CaGaP (P4/nmm)

This crystal was derived from MgGaN (P4/nmm; itself a constructed crystal) by replacing N by P, then replacing Mg by Ca.

Our DFT code relaxed the cell in r2SCAN, with our DFT code's soft PAW datasets, plane waves to 500 eV, Gaussian smearing of 0.1 eV. A copy was also relaxed with the hybrid HSE06 (our DFT code), PBEsol (our DFT code) and the machine-learned potential SevenNet-l3i5.

Computing times, on virtual CPUs of a shared AMD EPYC server
Method | k-points | One run
r2SCAN (our DFT code) | 10×10×4 | 38 s on 1 CPU
r2SCAN (VASP) | 10×10×4 | not given
PBEsol (our DFT code) | 10×10×4 | 21 s on 1 CPU
r2SCAN+rVV10 (our DFT code) | 10×10×4 | 21 s on 1 CPU
MS-B86bl (VASP) | 10×10×4 | not given
HSE06 (our DFT code) | 8×8×3 | 56 s on 2 CPUs
SevenNet-l3i5 | n/a | under 1 s on 1 CPU
One run is the wall time to compute the 6-atom cell from scratch, at fixed geometry with those k-points, plus any analysis of its bands, orbitals and charges, which differs between methods.

The formation energy's elemental references include orthorhombic P. HSE06 tends to make a metal's bands too wide and its moments too large, so a GGA is often nearer to measurement. The density of states is a broadened average over interpolated bands, and can be 20% or more from the value at the Fermi level itself.

The crystal is tetragonal (P4/nmm). Its primitive cell in extended XYZ format, in Å:
6
Lattice="4.0685 0 0 0 4.0685 0 0 0 8.4878" pbc="T T T"
P 2.034 0 6.994
P 0 2.034 1.494
Ca 2.034 0 1.426
Ca 0 2.034 7.062
Ga 2.034 0 4.743
Ga 0 2.034 3.745

Property | Method and value
Formation energy (eV/atom) | r2SCAN gives −0.833, HSE06 gives −0.764, PBEsol gives −0.721, SevenNet-l3i5 gives −0.723
Volume per atom (Å³) | r2SCAN gives 23.42, HSE06 gives 23.65, PBEsol gives 22.48, SevenNet-l3i5 gives 23.11
Bulk modulus (GPa) | PBEsol gives 46, SevenNet-l3i5 gives 40
Density of states at E_F (states/eV per atom) | r2SCAN gives 0.20, HSE06 gives 0.15, PBEsol gives 0.24
Shear modulus (GPa) | PBEsol gives 29, SevenNet-l3i5 gives 22
Debye temperature from elasticity (K) | PBEsol gives 336, SevenNet-l3i5 gives 300

It has no band gap in r2SCAN, and the states at the Fermi level are mainly P p and Ga p. It has none in HSE06 either.

At 0 K, r2SCAN finds it unstable, with imaginary vibration at the zone centre (down to 46i cm⁻¹), though PBEsol finds no imaginary vibration at the zone centre.